Relaxed structures from a DFT study of atomic Cl adsorbed on bare amorphous InGaZnO4

They can include metastable forms and reference structures, such as a clean host or a free molecule. Learned potentials proposed many of the starting structures, and made any amorphous part.

A slab (ClGa12H6In12O51Zn12, net moment 1 μB), relaxed in r2SCAN+rVV10 with the first 49 atoms held:
94
Lattice="10.829 0 0 0.3179 10.7511 0 0 0 28" pbc="T T F"
H 6.159 1.301 5.038
H 9.985 6.903 5
O 6.706 1.677 5.732
H 1.831 8.44 5.737
O 10.09 6.826 5.95
H 6.772 5.285 6.134
O 8.868 9.608 6.05
O 2.513 8.651 6.381
H 3.297 10.146 6.561
Zn 3.717 7.121 6.902
Zn 6.086 3.032 7.03
O 6.423 4.947 6.963
O 2.601 5.678 7.016
In 7.698 0.346 7.124
Zn 0.766 6.134 7.088
Ga 9.493 8.29 7.071
O 3.888 10.652 7.162
O 5.386 7.717 7.442
O 4.489 2.702 8.114
O 0.259 7.92 8.051
O 1.716 3.176 8.243
Zn 1.709 9.127 8.236
Ga 4.83 9.322 8.173
O 7.258 2.042 8.269
In 2.622 1.39 8.402
H 9.552 5.044 8.396
O 10.501 5.272 8.447
O 8.415 7.617 8.45
O 6.345 10.305 8.376
In 3.377 4.463 8.578
In 6.727 6.307 8.645
O 9.246 10.389 8.787
O 0.994 0.127 8.881
O 3.435 8.629 9.243
In 5.629 1.426 9.6
O 8.09 4.944 9.619
O 4.987 5.459 9.582
Ga 10.218 0.599 9.681
O 9.913 2.411 9.734
Zn 8.079 2.971 9.749
In 10.23 7.105 9.838
In 7.68 9.351 9.783
In 0.573 3.853 9.89
O 3.678 0.929 10.12
O 2.184 5.177 10.183
Zn 4.381 7.154 10.381
O 6.287 7.765 10.385
O 6.467 2.804 10.964
Zn 2.419 8.977 10.968
O 6.552 0.064 10.996
O 0.602 8.437 10.956
O 10.43 5.529 11.192
O 8.819 8.298 11.212
Zn 5.693 4.555 11.29
O 1.496 2.454 11.418
Ga 8.703 4.981 11.424
O 9.979 0.301 11.516
Ga 2.929 1.267 11.802
O 3.233 7.312 11.917
Ga 7.119 7.497 12.104
Ga 10.223 9.277 12.072
In 2.373 5.384 12.229
O 7.161 5.654 12.162
O 9.04 3.416 12.33
O 2.892 10.252 12.291
O 4.27 4.579 12.605
In 6.428 1.208 12.651
In 10.657 2.004 12.652
O 4.368 1.696 12.885
O 5.786 8.337 13.276
Zn 3.88 8.476 13.361
O 8.331 7.798 13.588
O 1.23 4.688 13.812
O 10.709 9.598 13.832
O 6.551 2.915 13.928
Ga 4.708 3.29 13.85
O 1.399 1.494 14.014
Zn 1.89 10.401 14.003
Ga 8.297 3.365 14.061
O 7.508 10.656 14.145
O 9.386 1.909 14.39
Ga 7.066 8.947 14.452
O 2.53 8.741 14.697
Zn 9.05 0.09 14.786
O 8.867 4.94 14.868
Zn 0.801 8.118 14.862
Ga 8.678 6.795 15.072
In 1.981 3.054 15.24
Ga 10.785 5.01 15.171
O 3.925 3.336 15.441
O 10.488 6.818 15.478
O 7.453 7.913 16.018
O 0.508 3.819 16.363
Cl 9.193 9.571 16.686
